Relaxed structures from a DFT study of these cases:
- tricarbonyl(cycloheptatriene)molybdenum adsorbed on a full inhibitor layer of trimethoxy(propyl)silane (bound by Si(nPr)(OMe)3 → SiC5H13O2* + CH2O* + ½ H2; 2.0 per nm²) on bare W(110)
- the reaction Mo(cht)(CO)3 → Mo(cht)(CO)2* + CO* (Mo(cht)(CO)3 = tricarbonyl(cycloheptatriene)molybdenum) at a full inhibitor layer of trimethoxy(propyl)silane (bound by Si(nPr)(OMe)3 → SiC5H13O2* + CH2O* + ½ H2; 2.0 per nm²) on bare W(110)
- the reaction Mo(cht)(CO)3 → C10H7MoO3* + H* (by C-H scission; Mo(cht)(CO)3 = tricarbonyl(cycloheptatriene)molybdenum) at a full inhibitor layer of trimethoxy(propyl)silane (bound by Si(nPr)(OMe)3 → SiC5H13O2* + CH2O* + ½ H2; 2.0 per nm²) on bare W(110)
- the reaction [CH2O]* + Mo(cht)(CO)3 → [CH2O]Mo(cht)(CO)2* + CO (Mo(cht)(CO)3 = tricarbonyl(cycloheptatriene)molybdenum) at a full inhibitor layer of trimethoxy(propyl)silane (bound by Si(nPr)(OMe)3 → SiC5H13O2* + CH2O* + ½ H2; 2.0 per nm²) on bare W(110)
- tricarbonyl(cycloheptatriene)molybdenum adsorbed on a full inhibitor layer of trimethoxy(propyl)silane (bound by Si(nPr)(OMe)3 → SiC5H13O2* + CH2O* + ½ H2; 2.0 per nm²), less one molecule per cell, on bare W(110)
- the reaction Mo(cht)(CO)3 → C10H7MoO3* + H* (by C-H scission; Mo(cht)(CO)3 = tricarbonyl(cycloheptatriene)molybdenum) at a full inhibitor layer of trimethoxy(propyl)silane (bound by Si(nPr)(OMe)3 → SiC5H13O2* + CH2O* + ½ H2; 2.0 per nm²), less one molecule per cell, on bare W(110)

They can include metastable forms and reference structures, such as a clean host or a free molecule. Learned potentials proposed many of the starting structures, and made any amorphous part.

A slab (C28H53MoO12Si3W84), relaxed in r2SCAN+rVV10 with the first 42 atoms held:
181
Lattice="12.9382 0 0 -5.9863 11.47 0 0 0 32.5" pbc="T T F"
W 3.862 0.273 6
W 11.586 0.819 6
W 6.373 1.365 6
W 1.159 1.912 6
W 8.883 2.458 6
W 3.669 3.004 6
W -1.545 3.55 6
W 6.179 4.096 6
W 0.965 4.643 6
W 8.69 5.189 6
W 3.476 5.735 6
W -1.738 6.281 6
W 5.986 6.827 6
W 0.772 7.374 6
W 8.497 7.92 6
W 3.283 8.466 6
W -1.931 9.012 6
W 5.793 9.558 6
W 0.579 10.104 6
W -4.635 10.651 6
W 3.09 11.197 6
W 0 0 8.235
W 7.724 0.546 8.235
W 2.51 1.092 8.235
W 10.235 1.639 8.235
W 5.021 2.185 8.235
W -0.193 2.731 8.235
W 7.531 3.277 8.235
W 2.317 3.823 8.235
W 10.042 4.37 8.235
W 4.828 4.916 8.235
W -0.386 5.462 8.235
W 7.338 6.008 8.235
W 2.124 6.554 8.235
W -3.09 7.101 8.235
W 4.635 7.647 8.235
W -0.579 8.193 8.235
W 7.145 8.739 8.235
W 1.931 9.285 8.235
W -3.283 9.832 8.235
W 4.441 10.378 8.235
W -0.772 10.924 8.235
W 11.593 0.815 10.448
W 0.809 7.376 10.448
W -4.622 10.645 10.419
W 3.868 0.279 10.485
W 6.375 1.365 10.478
W 1.152 1.925 10.48
W 8.872 2.465 10.471
W 3.671 2.995 10.478
W -1.551 3.519 10.492
W 6.17 4.104 10.489
W 0.96 4.652 10.453
W 8.694 5.186 10.49
W 3.487 5.735 10.493
W -1.74 6.276 10.461
W 5.991 6.824 10.452
W 8.496 7.908 10.477
W 3.275 8.467 10.496
W -1.932 9.006 10.461
W 5.774 9.556 10.469
W 0.571 10.114 10.473
W 3.085 11.197 10.493
W 7.706 0.528 12.619
W 10.087 4.411 12.646
W 4.808 4.955 12.64
W -0.368 5.417 12.588
W -0.54 8.137 12.568
W 7.18 8.743 12.62
W -3.296 9.831 12.634
W 6.977 11.41 12.56
W 2.455 1.075 12.679
W 10.197 1.615 12.73
W 5.002 2.172 12.699
W -0.2 2.743 12.693
W 7.495 3.286 12.658
W 2.322 3.809 12.693
W 7.323 6.029 12.709
W 2.116 6.511 12.745
W -3.051 7.167 12.71
W 4.568 7.693 12.718
W 1.922 9.323 12.697
W 4.47 10.41 12.693
W -0.796 10.928 12.666
O 11.655 1.819 14.33
C -1.936 8.556 14.311
O -2.053 9.997 14.31
C 11.664 0.38 14.352
O 8.567 6.553 14.389
C 7.447 7.393 14.472
H -0.813 8.352 14.526
H 12.749 0.072 14.562
H 7.739 8.482 14.634
Si 9.24 2.637 14.833
O 2.56 1.101 14.886
O 4.768 2.386 14.883
Si 3.056 2.786 14.851
O 7.614 3.17 14.889
O 9.99 4.193 14.851
O 2.202 6.659 14.931
Si 3.382 7.94 14.942
O 2.233 9.273 14.857
H 11.138 0.003 15.233
H -2.416 8.129 15.194
H 6.771 7.081 15.265
H 6.199 4.511 15.5
H 0.226 6.756 15.543
H 0.691 10.464 15.466
H 6.326 1.28 15.585
H -1.799 5.721 15.557
H -4.376 10.89 15.551
H 4.74 0.479 15.717
H -1.055 4.108 15.701
H 1.042 5.198 15.748
C 5.274 1.428 15.817
C -1.989 4.671 15.787
C 1.167 6.277 15.83
H 6.026 9.364 15.802
C 1.239 9.597 15.835
C 1.876 0.413 15.919
C 7.151 4.118 15.857
H 7.87 4.935 15.953
H 0.542 8.769 15.972
H 0.971 0.953 16.219
H 3.261 11.386 16.3
H 3.595 5.269 16.456
H -3.489 7.106 16.523
C 9.605 2.021 16.584
H 10.692 1.954 16.701
C 2.771 3.281 16.663
H 2.531 0.308 16.789
H 5.164 1.819 16.835
H 1.715 3.537 16.809
H 7.013 3.608 16.814
H -2.384 4.577 16.799
C 3.833 8.079 16.801
H -2.694 9.327 16.777
H 1.709 9.819 16.79
H 7.866 0.788 16.904
H 1.429 6.554 16.854
H 5.741 7.045 16.86
C 6.088 9.188 16.88
C 8.953 0.707 16.999
H 4.708 4.099 17.107
C 3.664 4.424 17.148
H 3.476 9.062 17.131
H 7.142 9.1 17.15
H 2.945 2.404 17.3
H 9.284 2.814 17.274
H 3.209 7.357 17.338
C 5.282 7.954 17.265
H 5.682 10.071 17.382
C -3.586 7.546 17.51
C -3.124 8.865 17.66
H 8.829 5.615 18.239
C 9.299 0.305 18.428
H 5.306 7.833 18.356
O -0.383 5.019 18.467
C 8.865 6.662 18.526
H 10.38 0.204 18.552
C 3.339 4.87 18.569
H 2.309 5.223 18.646
H 2.848 10.827 18.712
C -1.036 5.928 18.766
H -2.393 10.508 18.804
H 4.002 5.674 18.902
C -3.034 9.634 18.867
O 0.824 8.813 18.984
H 8.961 1.066 19.136
C -0.245 8.38 19.087
H 3.447 4.037 19.269
Mo -2.017 7.551 19.277
C 8.591 6.972 19.842
H 7.336 8.726 19.84
C -3.539 9.303 20.108
C 8.245 8.357 20.332
H 8.384 6.141 20.506
H -3.242 9.933 20.938
C -1.592 7.16 21.171
H 8.033 8.309 21.4
O -1.396 6.945 22.285

A slab (C28H53MoO12Si3W84), relaxed in r2SCAN+rVV10 with the first 42 atoms held:
181
Lattice="12.9382 0 0 -5.9863 11.47 0 0 0 32.5" pbc="T T F"
W 3.862 0.273 6
W 11.586 0.819 6
W 6.373 1.365 6
W 1.159 1.912 6
W 8.883 2.458 6
W 3.669 3.004 6
W -1.545 3.55 6
W 6.179 4.096 6
W 0.965 4.643 6
W 8.69 5.189 6
W 3.476 5.735 6
W -1.738 6.281 6
W 5.986 6.827 6
W 0.772 7.374 6
W 8.497 7.92 6
W 3.283 8.466 6
W -1.931 9.012 6
W 5.793 9.558 6
W 0.579 10.104 6
W -4.635 10.651 6
W 3.09 11.197 6
W 0 0 8.235
W 7.724 0.546 8.235
W 2.51 1.092 8.235
W 10.235 1.639 8.235
W 5.021 2.185 8.235
W -0.193 2.731 8.235
W 7.531 3.277 8.235
W 2.317 3.823 8.235
W 10.042 4.37 8.235
W 4.828 4.916 8.235
W -0.386 5.462 8.235
W 7.338 6.008 8.235
W 2.124 6.554 8.235
W -3.09 7.101 8.235
W 4.635 7.647 8.235
W -0.579 8.193 8.235
W 7.145 8.739 8.235
W 1.931 9.285 8.235
W -3.283 9.832 8.235
W 4.441 10.378 8.235
W -0.772 10.924 8.235
W 0.957 4.65 10.449
W 5.996 6.823 10.44
W -4.622 10.645 10.423
W 3.866 0.276 10.487
W 11.591 0.814 10.454
W 6.377 1.362 10.476
W 1.151 1.921 10.483
W 8.873 2.466 10.475
W 3.671 2.992 10.47
W -1.552 3.518 10.492
W 6.173 4.105 10.486
W 8.695 5.189 10.492
W 3.484 5.732 10.482
W -1.742 6.278 10.465
W 0.804 7.376 10.454
W 8.497 7.91 10.48
W 3.271 8.47 10.487
W -1.931 9.004 10.47
W 5.776 9.561 10.464
W 0.57 10.112 10.48
W 3.085 11.199 10.498
W 7.709 0.522 12.623
W 10.087 4.415 12.648
W 4.809 4.95 12.631
W -0.368 5.413 12.587
W -0.54 8.135 12.59
W 7.173 8.744 12.623
W -3.304 9.837 12.643
W 6.981 11.409 12.567
W 2.457 1.077 12.692
W 10.193 1.622 12.745
W 5.012 2.17 12.675
W -0.199 2.74 12.7
W 7.5 3.29 12.658
W 2.323 3.807 12.672
W 7.322 6.035 12.715
W 2.113 6.499 12.727
W -3.058 7.174 12.726
W 4.585 7.68 12.657
W 1.936 9.312 12.703
W 4.472 10.41 12.697
W -0.794 10.919 12.673
O 11.663 1.804 14.335
C -1.967 8.541 14.345
O -2.064 9.989 14.309
C 11.663 0.363 14.359
O 8.533 6.558 14.407
C 7.413 7.396 14.493
H 12.746 0.047 14.569
H -0.846 8.339 14.566
H 7.697 8.487 14.656
Si 9.246 2.685 14.845
Si 3.153 2.823 14.809
O 9.981 4.241 14.839
O 2.622 1.161 14.936
O 4.847 2.382 14.854
O 7.608 3.179 14.896
O 2.234 6.592 14.927
Si 3.447 7.824 14.856
O 2.392 9.216 14.889
H -2.462 8.148 15.242
H 5.149 11.459 15.241
H 6.73 7.082 15.284
H 6.387 1.198 15.454
H 6.139 4.446 15.547
H -1.815 5.808 15.468
H 4.778 0.438 15.582
H 0.316 7.016 15.596
C 5.344 1.361 15.722
H 1.177 10.611 15.736
H -4.386 11.06 15.746
C -2.101 4.818 15.822
H 0.861 5.346 15.776
C 7.119 4.1 15.879
C 1.171 6.387 15.852
H 5.789 9.155 15.947
C 1.505 9.593 15.941
C 1.805 0.639 15.972
H 0.863 1.193 16.047
H -1.204 4.206 15.951
H 7.799 4.949 15.968
H 0.629 8.946 15.97
H 9.167 0.036 16.349
H 2.965 4.678 16.307
C 2.815 3.609 16.5
C 9.638 2.112 16.606
H 4.82 6.85 16.607
C 4.24 7.784 16.571
H -1.619 9.87 16.605
H 10.726 2.001 16.684
H 1.733 3.506 16.663
H 5.265 1.694 16.758
H 7.027 3.578 16.836
H 10.306 4.903 16.77
C 5.161 8.979 16.829
H 2.34 0.703 16.924
H 1.514 6.603 16.866
H 2.024 9.543 16.902
H 4.548 9.88 16.938
H 7.865 0.975 17.032
C 8.952 0.835 17.065
H 9.375 2.935 17.282
H 3.496 7.705 17.374
H 4.625 3.469 17.67
H -3.358 8.656 17.671
C -1.745 10.05 17.667
H 0.097 11.087 17.653
C 3.556 3.264 17.795
H 3.476 2.196 18.029
H 6.689 7.943 17.96
C 6.039 8.817 18.064
O -0.757 5.957 18.184
H 6.677 9.692 18.221
C -2.863 9.403 18.286
C -0.73 10.796 18.29
H 10.44 0.251 18.531
C 9.359 0.402 18.469
C -0.872 7.02 18.63
H 3.145 5.15 18.785
H 2.892 10.935 18.766
C 3.029 4.079 18.973
H 5.431 8.674 18.961
H 1.964 3.89 19.13
H 9.095 1.168 19.204
Mo -0.925 8.787 19.485
O 2.148 8.262 19.629
C 1.011 8.488 19.61
C -3.279 9.527 19.597
C -0.576 11.109 19.679
H 3.557 3.842 19.9
H -4.056 8.849 19.929
H 2.591 0.167 20.045
H 0.413 11.452 19.965
C -2.974 10.718 20.474
C -1.487 10.863 20.687
C -1.196 7.866 21.218
H -3.453 10.572 21.441
H -1.141 11.014 21.702
O -1.388 7.37 22.239

A slab (C18H45O9Si3W84), relaxed in r2SCAN+rVV10 with the first 42 atoms held:
159
Lattice="12.9382 0 0 -5.9863 11.47 0 0 0 27.5" pbc="T T F"
W 3.862 0.273 6
W 11.586 0.819 6
W 6.373 1.365 6
W 1.159 1.912 6
W 8.883 2.458 6
W 3.669 3.004 6
W -1.545 3.55 6
W 6.179 4.096 6
W 0.965 4.643 6
W 8.69 5.189 6
W 3.476 5.735 6
W -1.738 6.281 6
W 5.986 6.827 6
W 0.772 7.374 6
W 8.497 7.92 6
W 3.283 8.466 6
W -1.931 9.012 6
W 5.793 9.558 6
W 0.579 10.104 6
W -4.635 10.651 6
W 3.09 11.197 6
W 0 0 8.235
W 7.724 0.546 8.235
W 2.51 1.092 8.235
W 10.235 1.639 8.235
W 5.021 2.185 8.235
W -0.193 2.731 8.235
W 7.531 3.277 8.235
W 2.317 3.823 8.235
W 10.042 4.37 8.235
W 4.828 4.916 8.235
W -0.386 5.462 8.235
W 7.338 6.008 8.235
W 2.124 6.554 8.235
W -3.09 7.101 8.235
W 4.635 7.647 8.235
W -0.579 8.193 8.235
W 7.145 8.739 8.235
W 1.931 9.285 8.235
W -3.283 9.832 8.235
W 4.441 10.378 8.235
W -0.772 10.924 8.235
W 0.958 4.649 10.449
W 5.994 6.823 10.442
W -4.622 10.644 10.422
W 3.866 0.277 10.487
W 11.592 0.814 10.454
W 6.378 1.364 10.477
W 1.151 1.921 10.482
W 8.873 2.466 10.474
W 3.672 2.993 10.47
W -1.552 3.518 10.493
W 6.173 4.105 10.487
W 8.695 5.189 10.493
W 3.484 5.733 10.483
W -1.742 6.277 10.464
W 0.804 7.376 10.453
W 8.496 7.909 10.479
W 3.271 8.471 10.487
W -1.931 9.004 10.469
W 5.775 9.56 10.465
W 0.57 10.111 10.48
W 3.086 11.199 10.498
W 7.71 0.523 12.623
W 10.085 4.415 12.647
W 4.81 4.947 12.633
W -0.368 5.415 12.585
W -0.545 8.133 12.591
W 7.171 8.744 12.621
W -3.304 9.835 12.643
W 6.98 11.408 12.565
W 2.456 1.077 12.687
W 10.194 1.624 12.748
W 5.016 2.168 12.68
W -0.198 2.741 12.698
W 7.502 3.289 12.66
W 2.326 3.803 12.673
W 7.321 6.034 12.714
W 2.113 6.5 12.721
W -3.061 7.175 12.726
W 4.579 7.682 12.664
W 1.933 9.313 12.704
W 4.471 10.41 12.698
W -0.792 10.918 12.671
O 11.668 1.805 14.336
C -1.974 8.568 14.348
O -2.059 10.013 14.299
C 11.667 0.365 14.359
O 8.53 6.56 14.406
C 7.409 7.396 14.49
H 12.752 0.048 14.567
H -0.85 8.361 14.555
H 7.692 8.487 14.654
Si 9.249 2.687 14.845
Si 3.174 2.805 14.802
O 2.621 1.154 14.932
O 4.859 2.341 14.871
O 7.611 3.174 14.899
O 9.981 4.251 14.855
O 2.229 6.583 14.933
Si 3.426 7.833 14.855
O 2.361 9.214 14.898
H 5.155 11.462 15.242
H 6.726 7.081 15.282
H -2.463 8.193 15.254
H 6.389 1.133 15.445
H -1.755 5.782 15.438
H 6.132 4.432 15.542
H 4.775 0.385 15.588
H 0.299 7.008 15.551
C 5.351 1.303 15.728
H 0.837 5.334 15.731
H -4.368 11.041 15.738
C -2.044 4.794 15.799
C 1.145 6.376 15.828
H 1.165 10.626 15.754
C 7.112 4.092 15.879
H -1.154 4.161 15.872
H 5.777 9.141 15.941
C 1.474 9.601 15.947
C 1.823 0.618 15.973
H 7.789 4.945 15.972
H 0.584 8.973 15.96
H 0.879 1.167 16.069
H 2.971 4.681 16.271
H 9.193 0.035 16.351
C 2.834 3.615 16.483
C 9.65 2.115 16.605
H 4.788 6.854 16.617
C 4.217 7.793 16.576
H 10.739 2.019 16.676
H 1.755 3.499 16.658
H 5.294 1.627 16.768
H 7.017 3.569 16.836
H -2.527 4.881 16.776
C 5.148 8.981 16.825
H 2.371 0.675 16.918
H 1.461 6.581 16.855
H 1.989 9.538 16.909
H 4.544 9.889 16.922
C 8.986 0.83 17.074
H 7.898 0.953 17.071
H 9.378 2.936 17.282
H 3.469 7.724 17.378
H 4.665 3.476 17.616
C 3.597 3.29 17.768
H 3.503 2.231 18.028
H 6.674 7.948 17.96
C 6.027 8.824 18.058
H 6.668 9.696 18.211
H 10.523 0.258 18.493
C 9.44 0.403 18.465
H 3.239 5.203 18.723
H 2.984 10.938 18.781
C 3.11 4.139 18.94
H 5.423 8.69 18.959
H 2.047 3.967 19.126
H 9.192 1.167 19.206
H 3.654 3.913 19.86

A slab (C18H45O9Si3W84), relaxed in r2SCAN+rVV10 with the first 42 atoms held:
159
Lattice="12.9382 0 0 -5.9863 11.47 0 0 0 27.5" pbc="T T F"
W 3.862 0.273 6
W 11.586 0.819 6
W 6.373 1.365 6
W 1.159 1.912 6
W 8.883 2.458 6
W 3.669 3.004 6
W -1.545 3.55 6
W 6.179 4.096 6
W 0.965 4.643 6
W 8.69 5.189 6
W 3.476 5.735 6
W -1.738 6.281 6
W 5.986 6.827 6
W 0.772 7.374 6
W 8.497 7.92 6
W 3.283 8.466 6
W -1.931 9.012 6
W 5.793 9.558 6
W 0.579 10.104 6
W -4.635 10.651 6
W 3.09 11.197 6
W 0 0 8.235
W 7.724 0.546 8.235
W 2.51 1.092 8.235
W 10.235 1.639 8.235
W 5.021 2.185 8.235
W -0.193 2.731 8.235
W 7.531 3.277 8.235
W 2.317 3.823 8.235
W 10.042 4.37 8.235
W 4.828 4.916 8.235
W -0.386 5.462 8.235
W 7.338 6.008 8.235
W 2.124 6.554 8.235
W -3.09 7.101 8.235
W 4.635 7.647 8.235
W -0.579 8.193 8.235
W 7.145 8.739 8.235
W 1.931 9.285 8.235
W -3.283 9.832 8.235
W 4.441 10.378 8.235
W -0.772 10.924 8.235
W 0.942 4.645 10.438
W 0.804 7.38 10.448
W -4.631 10.648 10.422
W 3.875 0.273 10.475
W 11.578 0.812 10.495
W 6.361 1.369 10.48
W 1.14 1.916 10.49
W 8.862 2.44 10.472
W 3.666 2.992 10.464
W -1.552 3.544 10.476
W 6.175 4.105 10.477
W 8.691 5.187 10.477
W 3.482 5.732 10.46
W -1.733 6.293 10.457
W 5.985 6.836 10.472
W 8.501 7.908 10.479
W 3.298 8.491 10.495
W -1.926 9.006 10.472
W 5.798 9.563 10.481
W 0.585 10.117 10.498
W 3.092 11.182 10.485
W 10.081 4.401 12.549
W 2.515 1.075 12.634
W 10.138 1.693 12.649
W 4.8 4.919 12.593
W -0.372 5.418 12.616
W 2.117 6.526 12.565
W -0.529 8.126 12.608
W 7.212 8.748 12.609
W -3.302 9.825 12.617
W 7.688 0.537 12.692
W 4.984 2.185 12.698
W -0.217 2.732 12.704
W 7.491 3.323 12.687
W 2.293 3.821 12.662
W 7.37 6.012 12.715
W -3.031 7.162 12.737
W 4.606 7.614 12.685
W -0.779 10.931 12.688
W 6.948 11.448 12.666
W 1.941 9.298 12.755
W 4.5 10.373 12.782
O -0.2 1.281 14.327
O -2.037 10.002 14.277
O 8.573 6.549 14.401
C -1.942 8.559 14.355
C 7.428 7.357 14.477
C 11.947 0.129 14.631
H -0.842 8.334 14.599
H 7.685 8.455 14.637
O 2.528 1.067 14.836
Si 2.899 2.77 14.818
Si 8.277 1.606 14.881
O 9.941 2.077 14.886
O 7.556 3.165 14.905
O 4.403 7.565 14.916
Si 3.914 9.22 14.937
H 10.963 0.39 14.999
O 4.609 2.528 14.993
O 2.205 9.125 15.012
H -2.46 8.185 15.243
H -1.528 3.443 15.342
H 2.753 6.363 15.314
H 6.751 7.036 15.269
H -4.331 10.782 15.405
H 6.496 10.991 15.359
H 5.078 0.574 15.537
H 6.315 4.603 15.645
H 4.337 5.648 15.64
C 3.759 6.573 15.702
C 10.616 2.889 15.848
C 2.044 0.221 15.868
C 7.274 4.144 15.9
H 8.049 4.912 15.895
H 0.918 7.771 15.889
C 5.036 1.576 15.973
C 1.277 8.796 16.034
H 0.431 9.486 15.966
H 6.02 1.869 16.318
H 1.076 3.007 16.3
H 9.919 3.599 16.299
H 1.982 4.479 16.295
H 1.249 0.721 16.426
C 2.097 3.397 16.428
H 6.589 9.157 16.36
H 7.259 0.097 16.542
H 8.985 0.091 16.534
H -3.124 11.416 16.538
C 8.125 0.764 16.579
H 11.051 2.252 16.624
H 3.7 6.912 16.742
C 4.513 9.658 16.704
H 4.355 1.575 16.825
H 4.64 10.74 16.787
H 7.208 3.67 16.88
H 1.747 8.894 17.015
C 5.832 9.01 17.136
H 5.711 7.926 17.224
H 3.733 9.408 17.434
H 4.648 3.755 17.472
C 2.6 3.115 17.849
C 8.158 1.477 17.938
H 2.781 2.046 17.994
H 8.925 2.256 17.954
H 7.205 1.984 18.12
C 3.853 3.908 18.206
H 3.634 4.978 18.225
H 6.527 10.656 18.361
C 6.35 9.58 18.45
H 1.811 3.372 18.565
H 7.291 9.111 18.749
H 9.4 0.032 18.979
C 8.418 0.5 19.082
H 1.686 11.17 19.086
H 4.24 3.632 19.189
H 5.627 9.431 19.257
H 8.382 0.996 20.054

A slab (C28H53MoO12Si3W84), relaxed in r2SCAN+rVV10 with the first 42 atoms held:
181
Lattice="12.9382 0 0 -5.9863 11.47 0 0 0 32.5" pbc="T T F"
W 3.862 0.273 6
W 11.586 0.819 6
W 6.373 1.365 6
W 1.159 1.912 6
W 8.883 2.458 6
W 3.669 3.004 6
W -1.545 3.55 6
W 6.179 4.096 6
W 0.965 4.643 6
W 8.69 5.189 6
W 3.476 5.735 6
W -1.738 6.281 6
W 5.986 6.827 6
W 0.772 7.374 6
W 8.497 7.92 6
W 3.283 8.466 6
W -1.931 9.012 6
W 5.793 9.558 6
W 0.579 10.104 6
W -4.635 10.651 6
W 3.09 11.197 6
W 0 0 8.235
W 7.724 0.546 8.235
W 2.51 1.092 8.235
W 10.235 1.639 8.235
W 5.021 2.185 8.235
W -0.193 2.731 8.235
W 7.531 3.277 8.235
W 2.317 3.823 8.235
W 10.042 4.37 8.235
W 4.828 4.916 8.235
W -0.386 5.462 8.235
W 7.338 6.008 8.235
W 2.124 6.554 8.235
W -3.09 7.101 8.235
W 4.635 7.647 8.235
W -0.579 8.193 8.235
W 7.145 8.739 8.235
W 1.931 9.285 8.235
W -3.283 9.832 8.235
W 4.441 10.378 8.235
W -0.772 10.924 8.235
W 0.941 4.647 10.439
W 0.803 7.381 10.45
W -4.63 10.648 10.418
W 3.877 0.273 10.477
W 11.577 0.812 10.496
W 6.365 1.368 10.48
W 1.141 1.915 10.49
W 8.863 2.44 10.472
W 3.665 2.993 10.461
W -1.553 3.544 10.476
W 6.176 4.102 10.475
W 8.688 5.187 10.478
W 3.483 5.734 10.459
W -1.732 6.295 10.463
W 5.985 6.836 10.47
W 8.503 7.908 10.48
W 3.297 8.492 10.489
W -1.924 9.007 10.473
W 5.797 9.563 10.48
W 0.588 10.12 10.498
W 3.092 11.186 10.485
W 10.073 4.406 12.549
W 2.511 1.075 12.631
W 10.147 1.694 12.647
W 4.794 4.917 12.587
W -0.382 5.392 12.627
W 2.134 6.536 12.573
W -0.535 8.147 12.619
W 7.209 8.75 12.606
W -3.302 9.824 12.615
W 7.709 0.541 12.713
W 4.995 2.187 12.702
W -0.206 2.733 12.704
W 7.485 3.314 12.681
W 2.293 3.81 12.661
W 7.368 6.017 12.722
W -3.051 7.162 12.736
W 4.606 7.617 12.68
W 1.96 9.32 12.741
W -0.771 10.93 12.684
W 6.948 11.44 12.666
W 4.494 10.377 12.788
H 0.459 6.743 13.704
O -0.214 1.274 14.317
O -2.071 10.052 14.277
O 8.538 6.561 14.422
C -1.98 8.613 14.353
C 7.399 7.382 14.49
C 11.946 0.113 14.626
H -0.876 8.407 14.595
H 7.66 8.476 14.662
O 2.503 1.105 14.832
O 9.976 2.148 14.84
Si 2.957 2.775 14.809
Si 8.323 1.641 14.909
O 4.665 2.446 14.941
O 7.557 3.186 14.881
O 4.416 7.563 14.882
Si 3.864 9.202 14.94
H 10.952 0.359 14.986
O 2.168 8.941 14.965
H 4.251 5.561 15.29
H 6.719 7.068 15.283
H -2.49 8.247 15.25
H -1.48 3.466 15.389
H 6.31 4.703 15.402
H 6.498 10.983 15.359
H 4.845 0.435 15.474
H -4.306 10.812 15.453
H 0.516 9.972 15.628
C 7.136 4.144 15.846
C 4.012 6.52 15.758
C 2.037 0.273 15.89
C 5.058 1.427 15.873
C 10.713 2.822 15.863
H 2.928 6.553 15.918
H 6.12 1.524 16.049
H -0.816 6.475 16.016
H 0.569 8.242 16.043
C 1.162 9.155 15.95
H 7.952 4.833 16.063
H -3.078 5.936 16.149
H 2.088 4.537 16.197
H 1.22 0.766 16.422
H 11.217 2.091 16.504
H 10.036 3.429 16.464
C 2.366 3.51 16.461
H 2.854 0.046 16.577
H 5.526 9.136 16.615
H 7.559 0.114 16.703
H 9.262 0.447 16.749
C 8.281 0.933 16.683
H 1.408 3.024 16.689
H 4.539 6.618 16.712
C 4.531 9.604 16.68
H 4.531 1.559 16.817
H 6.798 3.643 16.751
H 4.747 10.668 16.8
H 1.609 9.391 16.912
C -1.189 6.242 17.009
C -2.533 5.9 17.089
H 4.288 3.81 17.417
O -4.738 9.116 17.361
C 3.266 3.532 17.702
H 0.707 6.828 17.825
H 3.352 8.138 17.806
C -3.816 8.584 17.827
O -0.914 10.405 17.754
H 8.69 2.682 17.934
C 8.085 1.771 17.957
H 7.042 2.094 18.028
C 3.846 9.103 17.961
C -1.365 9.373 18.048
H 3.333 2.529 18.134
H 8.568 5.42 18.081
C -0.253 6.409 18.103
C 9.631 5.539 18.245
H 3.055 9.803 18.243
H 2.747 5.52 18.398
Mo -2.234 7.708 18.562
C 2.765 4.493 18.775
H 5.613 8.25 18.886
H 1.747 4.24 19.078
C 4.834 8.982 19.116
H 9.467 0.643 19.195
C 8.425 0.975 19.213
H 7.791 0.089 19.292
H 5.334 9.936 19.298
C -0.456 6.202 19.456
C 10.06 5.481 19.586
H 3.402 4.472 19.663
H 4.339 8.676 20.04
H 8.28 1.572 20.116
C -1.61 5.687 20.136
H 0.379 6.466 20.096
H 9.275 5.257 20.301
C -2.623 8.642 20.276
H -1.541 5.646 21.215
O -2.843 9.193 21.261
